Relaxed structures from a DFT study of the ligand transfer Cl* + Hhfac → hfac* + HCl, which hands hfac to a top Mg atom (originally bonded to 5 Cl) on MgCl2(10-14)

They can include metastable forms and reference structures, such as a clean host or a free molecule. Learned potentials proposed many of the starting structures, and made any amorphous part.

A slab (C5Cl48F6H2Mg24O2), relaxed in r2SCAN+rVV10 with the first 18 atoms held:
87
Lattice="13.0282 0 0 -5.1109 11.9838 0 0 0 27.5" pbc="T T F"
Cl 9.892 1.832 6.002
Cl 6.869 3.83 6.003
Cl 3.846 5.826 6.003
Cl 0.823 7.823 6.002
Cl -2.2 9.82 6
Cl 7.805 11.818 6
Cl 5.068 1.102 6.438
Cl 2.045 3.099 6.439
Cl -0.978 5.096 6.438
Cl 9.027 7.093 6.437
Cl 6.004 9.091 6.437
Cl 2.981 11.088 6.437
Mg 7.574 1.609 6.532
Mg 4.551 3.606 6.533
Mg 1.528 5.603 6.533
Mg -1.496 7.6 6.531
Mg 8.51 9.597 6.531
Mg 5.486 11.595 6.531
Mg 4.954 0.931 8.921
Mg 1.935 2.927 8.921
Mg -1.09 4.926 8.917
Mg 8.918 6.933 8.919
Mg 5.897 8.93 8.922
Mg 2.873 10.925 8.92
Cl 2.501 0.504 8.978
Cl 7.429 1.39 8.958
Cl -0.518 2.497 8.968
Cl 4.407 3.384 8.958
Cl 9.482 4.51 8.965
Cl 1.382 5.381 8.957
Cl 6.464 6.508 8.974
Cl -1.639 7.382 8.955
Cl 3.445 8.502 8.974
Cl 8.366 9.385 8.959
Cl 0.424 10.494 8.972
Cl 5.346 11.38 8.96
Cl 4.897 0.838 11.434
Cl 1.876 2.839 11.431
Cl -1.151 4.837 11.421
Cl 8.855 6.839 11.436
Cl 5.832 8.833 11.441
Cl 2.81 10.828 11.439
Mg 2.432 0.408 11.498
Cl 9.961 1.979 11.456
Mg -0.581 2.392 11.474
Cl 6.947 3.967 11.454
Mg 9.427 4.422 11.479
Cl 3.929 5.955 11.459
Mg 6.404 6.418 11.491
Cl 0.917 7.944 11.459
Mg 3.386 8.411 11.489
Cl -2.098 9.938 11.452
Mg 0.362 10.404 11.49
Cl 7.902 11.947 11.578
Mg 9.83 1.809 13.889
Cl -0.69 2.356 13.931
Mg 6.798 3.749 13.875
Mg 3.79 5.74 13.88
Mg 0.775 7.731 13.88
Mg -2.24 9.718 13.873
Cl 2.421 0.25 13.976
Cl 9.299 4.285 13.975
Cl 6.287 6.248 13.983
Cl 3.277 8.24 13.981
Cl 0.266 10.226 13.981
Mg 7.828 11.765 14.114
Cl 5.409 11.525 14.287
Cl 7.513 1.541 14.422
Cl 4.484 3.521 14.43
Cl -1.534 7.498 14.43
Cl 8.481 9.469 14.371
Cl 1.481 5.518 14.468
O -0.093 0.3 16.171
H 11.148 0.893 16.171
O 10.657 1.695 16.483
F 10.975 4.682 16.816
F 2.63 1.787 16.945
C 0.385 1.064 17.02
F -2.822 11.634 17.133
C 11.429 2.432 17.245
C 1.843 0.851 17.481
C -0.31 2.162 17.592
C 10.744 3.714 17.706
F 9.428 3.541 17.818
H 0.197 2.818 18.283
F 1.918 0.96 18.819
F 11.227 4.107 18.89

A slab (C5Cl48F6H2Mg24O2), relaxed in r2SCAN+rVV10 with the first 18 atoms held:
87
Lattice="13.0282 0 0 -5.1109 11.9838 0 0 0 27.5" pbc="T T F"
Cl 9.892 1.832 6.002
Cl 6.869 3.83 6.003
Cl 3.846 5.826 6.003
Cl 0.823 7.823 6.002
Cl -2.2 9.82 6
Cl 7.805 11.818 6
Cl 5.068 1.102 6.438
Cl 2.045 3.099 6.439
Cl -0.978 5.096 6.438
Cl 9.027 7.093 6.437
Cl 6.004 9.091 6.437
Cl 2.981 11.088 6.437
Mg 7.574 1.609 6.532
Mg 4.551 3.606 6.533
Mg 1.528 5.603 6.533
Mg -1.496 7.6 6.531
Mg 8.51 9.597 6.531
Mg 5.486 11.595 6.531
Mg 4.963 0.941 8.923
Mg 1.937 2.933 8.922
Mg -1.092 4.923 8.92
Mg 8.917 6.922 8.92
Mg 5.891 8.92 8.914
Mg 2.873 10.928 8.919
Cl 2.509 0.512 8.972
Cl 7.432 1.397 8.96
Cl -0.517 2.501 8.974
Cl 4.41 3.39 8.963
Cl 9.483 4.498 8.982
Cl 1.38 5.381 8.958
Cl 6.465 6.489 8.965
Cl -1.641 7.376 8.957
Cl 3.438 8.507 8.962
Cl 8.364 9.375 8.954
Cl 0.421 10.502 8.969
Cl 5.344 11.379 8.955
Cl 4.899 0.837 11.44
Cl 1.869 2.833 11.44
Cl -1.149 4.828 11.436
Cl 3.912 5.974 11.442
Cl 8.855 6.84 11.434
Cl 0.907 7.961 11.431
Cl 5.832 8.834 11.415
Cl -2.119 9.948 11.446
Cl 2.809 10.832 11.439
Mg 2.452 0.42 11.487
Cl 9.984 1.953 11.471
Mg -0.576 2.408 11.491
Mg 9.417 4.414 11.499
Mg 6.391 6.383 11.468
Mg 3.385 8.41 11.482
Mg 0.358 10.408 11.484
Cl 7.897 11.932 11.455
Cl 6.991 3.963 11.607
Mg 0.764 7.723 13.846
Mg 9.855 1.711 13.886
Mg 3.786 5.747 13.887
Cl 6.259 6.383 13.922
Mg -2.251 9.719 13.864
Mg 7.757 11.703 13.873
Cl 2.333 0.227 13.981
Cl -0.67 2.215 13.988
Cl 9.433 4.249 13.999
Cl 3.245 8.254 13.974
Cl 0.239 10.229 13.978
Cl 4.479 3.486 14.137
Mg 6.851 3.821 14.169
Cl -1.559 7.487 14.346
Cl 1.456 5.507 14.394
Cl 5.445 11.467 14.415
Cl 7.573 1.544 14.51
Cl 8.463 9.482 14.463
H 8.799 5.42 16.041
O 7.074 4.571 16.144
F 4.241 5.766 16.398
O 9.256 6.155 16.512
C 6.517 5.347 16.942
F 4.726 3.819 17.255
C 5.031 5.099 17.292
C 8.435 6.782 17.295
F -2.981 8.513 17.308
C 7.126 6.466 17.546
C 9.115 7.923 18.046
H 6.563 7.086 18.226
F 8.225 8.839 18.435
F 4.726 5.584 18.499
F 9.704 7.422 19.145

A slab (C5Cl47F6HMg24O2), relaxed in r2SCAN+rVV10 with the first 18 atoms held:
85
Lattice="13.0282 0 0 -5.1109 11.9838 0 0 0 27.5" pbc="T T F"
Cl 9.892 1.832 6.002
Cl 6.869 3.83 6.003
Cl 3.846 5.826 6.003
Cl 0.823 7.823 6.002
Cl -2.2 9.82 6
Cl 7.805 11.818 6
Cl 5.068 1.102 6.438
Cl 2.045 3.099 6.439
Cl -0.978 5.096 6.438
Cl 9.027 7.093 6.437
Cl 6.004 9.091 6.437
Cl 2.981 11.088 6.437
Mg 7.574 1.609 6.532
Mg 4.551 3.606 6.533
Mg 1.528 5.603 6.533
Mg -1.496 7.6 6.531
Mg 8.51 9.597 6.531
Mg 5.486 11.595 6.531
Mg 4.963 0.941 8.921
Mg 1.936 2.931 8.915
Mg -1.091 4.933 8.923
Mg 8.912 6.921 8.922
Cl 3.44 8.498 8.941
Mg 5.894 8.926 8.919
Mg 2.876 10.927 8.917
Cl 2.502 0.511 8.989
Cl 7.443 1.393 8.961
Cl -0.522 2.507 9.003
Cl 4.412 3.388 8.953
Cl 9.495 4.491 9.006
Cl 1.382 5.384 8.953
Cl 6.462 6.503 8.969
Cl -1.648 7.385 8.953
Cl 8.361 9.384 8.959
Cl 0.422 10.505 8.963
Cl 5.346 11.381 8.963
Cl 4.918 0.851 11.432
Cl 1.904 2.859 11.421
Cl -1.133 4.875 11.439
Cl 3.928 5.926 11.415
Cl 8.845 6.856 11.425
Cl 0.868 7.949 11.399
Mg 3.345 8.368 11.443
Cl 5.8 8.821 11.439
Cl 2.816 10.804 11.429
Mg 2.459 0.443 11.511
Mg -0.552 2.458 11.517
Cl 6.977 3.954 11.459
Mg 9.443 4.42 11.532
Mg 6.403 6.399 11.49
Cl -2.115 9.981 11.458
Mg 0.363 10.413 11.477
Cl 7.876 11.974 11.56
Cl 10.057 1.979 11.722
Mg 3.775 5.668 13.833
Mg 0.719 7.674 13.817
Mg 6.876 3.722 13.886
Cl 3.176 8.181 13.915
Mg -2.202 9.805 13.882
Cl 2.424 0.327 13.996
Cl -0.462 2.386 14
Cl 9.296 4.456 13.992
Cl 6.246 6.249 13.967
Cl 0.281 10.233 13.959
Mg 7.794 11.898 13.994
Mg 10.088 2.053 14.285
Cl 1.446 5.45 14.341
Cl 7.695 1.52 14.351
Cl 4.544 3.468 14.385
Cl -1.584 7.545 14.391
Cl 8.505 9.653 14.402
O 10.975 0.081 14.881
F 5.656 9.423 14.893
C 5.348 11.525 15.932
C 5.491 10.002 16.075
O 10.126 2.414 16.25
F 4.415 9.463 16.668
F 6.555 9.718 16.847
C 9.851 0.18 16.991
C 9.798 1.581 17.111
H 4.362 11.557 17.798
F 8.189 2.916 18.19
C 9.291 2.194 18.431
F 10.219 3.003 18.949
F 8.985 1.267 19.349
